Computed properties of Ga5N3S3 (Pmm2)

This crystal was derived from Ga5P3Se3 (Pmm2; itself a constructed crystal) by replacing P by N, then replacing Se by S.

We optimised the atoms and lattice with plane-wave r2SCAN in VASP, keeping the symmetry. We then ran the hybrid HSE06 (VASP) on the result. For comparison we relaxed it with PBEsol (VASP) and the machine-learned potential PET-OMAD-S.

Computing times, on virtual CPUs of a shared Intel Xeon server
Method | k-points | One run
r2SCAN (VASP) | 9×3×6 | not given
PBEsol (VASP) | 9×3×6 | not given
MS2 (GPAW) | 9×3×6 | 4.5 min on 8 CPUs
HSE06 (VASP) | 10×4×6 | not given
PET-OMAD-S | n/a | under 1 s on 1 CPU
One run is the wall time to compute the 11-atom cell from scratch, at fixed geometry with those k-points, plus any analysis of its bands, orbitals and charges, which differs between methods. HSE06 (VASP) takes its exact exchange from every second k-point along each axis.

The formation energy's elemental references include the S8 molecule. Optical values are for the mean permittivity over polarisations, from direct transitions, broadened by 0.1 eV or more, and lack excitons, local fields and phonons. They have a k-mesh of their own (16×6×12), which can leave them a few per cent off. In tests on transparent crystals, the index at 589 nm was typically 11% too high in PBEsol and 6% too high in r2SCAN. In tests on known crystals, the index and extinction at 193 nm were typically 0.1 off, and at times 0.6.

data_Ga5N3S3
_symmetry_space_group_name_H-M 'Pmm2'
_symmetry_Int_Tables_number 25
_cell_length_a 3.375
_cell_length_b 10.276
_cell_length_c 4.782
_cell_angle_alpha 90
_cell_angle_beta 90
_cell_angle_gamma 90
loop_
_atom_site_label
_atom_site_fract_x
_atom_site_fract_y
_atom_site_fract_z
N1 0.5 0 0.7393
N2 0 0.1495 0.2426
Ga1 0 0 0.9754
Ga2 0 0.3189 0.0424
Ga3 0.5 0.1455 0.4723
S1 0 0.5 0.2932
S2 0.5 0.3306 0.7289

At 0 K, PET-OMAD-S finds no imaginary vibration in a supercell of 44 atoms.

Property | r2SCAN | HSE06 | PBEsol | PET-OMAD-S
Band gap (eV) | 0.00 | 0.46 | 0.00 | n/a
Formation energy (eV/atom) | −0.615 | n/a | −0.548 | −0.550
Volume per atom (Å³) | 15.08 | n/a | 14.83 | 14.86
Reflectance at 589 nm (%) | 21.6 | n/a | 24.2 | n/a
Refractive index at 589 nm | 2.73 | n/a | 2.91 | n/a
Extinction coefficient at 193 nm | 1.68 | n/a | 2.23 | n/a

It has no band gap in r2SCAN.